Relaxed structures: monolayer ZrS3 on Sc(0001)

The learned potential PET-MAD placed the sheet on the contact. DFT then relaxed the sheet and the contact's outer planes.

The sheet on a slab of the contact (S48Sc64Zr16), relaxed in r2SCAN+rVV10:
128
Lattice="7.2693 5.1548 0 -7.2693 15.4644 0 0 0 29.8635" pbc="T T F"
Sc -0.454 1.826 7.019
Sc 2.726 2.792 7.019
Sc 0.454 5.047 7.019
Sc 3.635 6.014 7.019
Sc -1.817 7.303 7.019
Sc 1.363 8.269 7.019
Sc 4.543 9.236 7.019
Sc -4.089 9.558 7.019
Sc -0.909 10.524 7.019
Sc 2.272 11.491 7.019
Sc -3.18 12.78 7.019
Sc 0 13.746 7.019
Sc -5.452 15.035 7.019
Sc -2.272 16.001 7.019
Sc 0.909 16.968 7.019
Sc -1.363 19.223 7.019
Sc 0 0 9.563
Sc 0.909 3.222 9.563
Sc 4.089 4.188 9.563
Sc -1.363 5.477 9.563
Sc 1.817 6.444 9.563
Sc 4.998 7.41 9.563
Sc -3.635 7.732 9.563
Sc -0.454 8.699 9.563
Sc 2.726 9.665 9.563
Sc -2.726 10.954 9.563
Sc 0.454 11.921 9.563
Sc -4.998 13.209 9.563
Sc -1.817 14.176 9.563
Sc 1.363 15.142 9.563
Sc -4.089 16.431 9.563
Sc -0.909 17.397 9.563
Sc -0.454 1.826 12.185
Sc 2.726 2.792 12.185
Sc 0.454 5.047 12.185
Sc 3.635 6.014 12.185
Sc -1.817 7.303 12.185
Sc 1.363 8.269 12.185
Sc 4.543 9.236 12.185
Sc -4.089 9.558 12.185
Sc -0.909 10.524 12.185
Sc 2.272 11.491 12.185
Sc -3.18 12.78 12.185
Sc 0 13.746 12.185
Sc -5.452 15.035 12.185
Sc -2.272 16.001 12.185
Sc 0.909 16.968 12.185
Sc -1.363 19.223 12.185
S -2.754 17.868 13.771
Sc 1.327 14.995 14.578
Sc -1.349 5.415 14.738
Sc 2.724 9.635 14.706
Sc -5.29 13.064 14.669
Sc 3.508 12.868 14.815
Sc 0.152 0.173 14.87
Sc 1.9 6.305 14.882
Sc 5.024 7.321 14.87
Sc -0.552 8.641 14.929
Sc 0.215 11.741 14.941
Sc -0.784 17.04 14.88
Sc -3.002 10.83 14.989
Sc 0.994 3.122 15.076
Sc -3.959 16.177 15.13
Sc 4.447 4.104 15.525
Sc -1.732 13.98 15.48
S 4.049 11.071 16.339
S -0.178 18.874 16.321
S -0.008 6.73 16.364
S 3.112 7.865 16.381
S -4.022 14.053 16.401
S -0.995 3.601 16.474
S 1.068 10.029 16.54
S -5.281 11.242 16.539
S 0.803 13.559 16.497
S -2.378 8.955 16.658
S 1.549 1.156 16.84
S 2.279 4.424 16.762
S -1.814 11.89 16.876
S -1.951 16.177 16.879
S 5.352 5.851 17.052
Zr 0.04 5.035 18.245
Zr 3.176 9.763 18.227
Zr -0.001 15.28 18.329
Zr -3.794 10.24 18.376
Zr -0.543 10.223 18.372
Zr -0.006 20.392 18.44
Zr -3.791 15.352 18.505
Zr 3.687 5.005 18.77
S -0.156 7.596 19.217
S 3.357 12.747 19.16
S -0.061 2.42 19.338
S -0.206 12.747 19.307
S -3.768 12.778 19.334
S -3.682 17.923 19.307
S -0.073 17.866 19.306
S 3.515 7.495 19.376
S -2.019 4.963 19.904
S 1.515 10.14 20.116
S -1.86 15.299 20.244
S 1.63 5.039 20.301
S -2.105 10.16 20.34
S 1.688 15.318 20.253
S 5.541 4.984 20.446
S -5.549 15.328 20.365
Zr -2.048 7.546 20.985
Zr 1.658 12.725 21.1
Zr 1.71 2.451 21.205
Zr 1.601 7.608 21.163
Zr 5.369 7.624 21.18
Zr -5.552 12.728 21.217
Zr -1.954 12.741 21.222
Zr -1.877 17.852 21.22
S -0.253 6.526 22.625
S 3.477 11.604 22.575
S -0.097 3.541 22.748
S 3.473 6.599 22.724
S -3.78 8.519 22.681
S -0.262 8.596 22.654
S 3.477 8.67 22.682
S -0.114 11.661 22.719
S -0.119 1.466 22.791
S 3.563 3.47 22.756
S -3.755 11.694 22.791
S -0.109 13.735 22.755
S -3.76 13.771 22.8
S -0.085 16.79 22.77
S -3.735 16.861 22.761
S -0.093 18.865 22.818

The sheet on a slab of the contact (S48Sc80Zr16), relaxed in r2SCAN+rVV10:
144
Lattice="7.2693 5.1548 0 -7.2693 15.4644 0 0 0 32.5066" pbc="T T F"
Sc 0 0 7.042
Sc 0.909 3.222 7.042
Sc 4.089 4.188 7.042
Sc -1.363 5.477 7.042
Sc 1.817 6.444 7.042
Sc 4.998 7.41 7.042
Sc -3.635 7.732 7.042
Sc -0.454 8.699 7.042
Sc 2.726 9.665 7.042
Sc -2.726 10.954 7.042
Sc 0.454 11.921 7.042
Sc -4.998 13.209 7.042
Sc -1.817 14.176 7.042
Sc 1.363 15.142 7.042
Sc -4.089 16.431 7.042
Sc -0.909 17.397 7.042
Sc -0.454 1.826 9.595
Sc 2.726 2.792 9.595
Sc 0.454 5.047 9.595
Sc 3.635 6.014 9.595
Sc -1.817 7.303 9.595
Sc 1.363 8.269 9.595
Sc 4.543 9.236 9.595
Sc -4.089 9.558 9.595
Sc -0.909 10.524 9.595
Sc 2.272 11.491 9.595
Sc -3.18 12.78 9.595
Sc 0 13.746 9.595
Sc -5.452 15.035 9.595
Sc -2.272 16.001 9.595
Sc 0.909 16.968 9.595
Sc -1.363 19.223 9.595
Sc 0 0 12.221
Sc 0.909 3.222 12.221
Sc 4.089 4.188 12.221
Sc -1.363 5.477 12.221
Sc 1.817 6.444 12.221
Sc 4.998 7.41 12.221
Sc -3.635 7.732 12.221
Sc -0.454 8.699 12.221
Sc 2.726 9.665 12.221
Sc -2.726 10.954 12.221
Sc 0.454 11.921 12.221
Sc -4.998 13.209 12.221
Sc -1.817 14.176 12.221
Sc 1.363 15.142 12.221
Sc -4.089 16.431 12.221
Sc -0.909 17.397 12.221
Sc -0.454 1.826 14.824
Sc 2.726 2.792 14.824
Sc 0.454 5.047 14.824
Sc 3.635 6.014 14.824
Sc -1.817 7.303 14.824
Sc 1.363 8.269 14.824
Sc 4.543 9.236 14.824
Sc -4.089 9.558 14.824
Sc -0.909 10.524 14.824
Sc 2.272 11.491 14.824
Sc -3.18 12.78 14.824
Sc 0 13.746 14.824
Sc -5.452 15.035 14.824
Sc -2.272 16.001 14.824
Sc 0.909 16.968 14.824
Sc -1.363 19.223 14.824
S -2.75 17.872 16.413
Sc 1.329 14.995 17.218
Sc 2.725 9.647 17.343
Sc -5.283 13.066 17.302
Sc -1.345 5.42 17.374
Sc 3.529 12.873 17.445
Sc 0.162 0.173 17.491
Sc 1.901 6.315 17.518
Sc 5.022 7.325 17.51
Sc -0.78 17.046 17.526
Sc -0.545 8.652 17.562
Sc -2.995 10.83 17.618
Sc 0.221 11.755 17.574
Sc 0.996 3.129 17.712
Sc -3.967 16.184 17.765
Sc -1.746 13.982 18.123
Sc 4.447 4.115 18.165
S -0.008 6.739 19
S 3.111 7.878 19.018
S 4.053 11.078 18.977
S -4.037 14.062 19.044
S -0.195 18.891 18.96
S -0.994 3.605 19.108
S 0.772 13.575 19.141
S 1.066 10.045 19.177
S 1.979 16.406 19.172
S -2.371 8.962 19.298
S 2.273 4.434 19.403
S 1.542 1.164 19.479
S -1.833 11.895 19.519
S -1.964 16.188 19.514
S 5.335 5.865 19.703
Zr 0.037 5.045 20.879
Zr 3.167 9.776 20.865
Zr -0.557 10.228 21.007
Zr -3.802 10.251 21.01
Zr -0.022 15.29 20.973
Zr -3.804 15.366 21.141
Zr -0.018 20.405 21.081
Zr 3.673 5.016 21.415
S 3.343 12.756 21.793
S -0.168 7.604 21.853
S -0.222 12.755 21.946
S -3.695 17.933 21.949
S -0.087 17.878 21.945
S -0.071 2.43 21.978
S 3.5 7.506 22.017
S -3.781 12.789 21.973
S -2.026 4.972 22.538
S 1.501 10.15 22.753
S 1.617 5.049 22.944
S -1.875 15.308 22.885
S 1.676 15.328 22.888
S -2.117 10.168 22.976
S -5.561 15.337 23.005
S 5.529 4.995 23.087
Zr -2.061 7.554 23.619
Zr 1.644 12.734 23.735
Zr 1.698 2.46 23.847
Zr 1.587 7.619 23.803
Zr 5.356 7.636 23.818
Zr -5.565 12.736 23.855
Zr -1.968 12.749 23.862
Zr -1.89 17.861 23.861
S 3.463 11.613 25.209
S -0.268 6.536 25.263
S -3.794 8.527 25.315
S -0.279 8.606 25.291
S 3.463 8.682 25.321
S -0.133 1.476 25.431
S 3.551 3.48 25.398
S -0.11 3.551 25.389
S 3.46 6.61 25.363
S -3.769 11.701 25.431
S -0.125 11.671 25.358
S -0.121 13.745 25.392
S -3.773 13.779 25.441
S -0.097 16.798 25.408
S -3.747 16.87 25.402
S -0.104 18.873 25.458
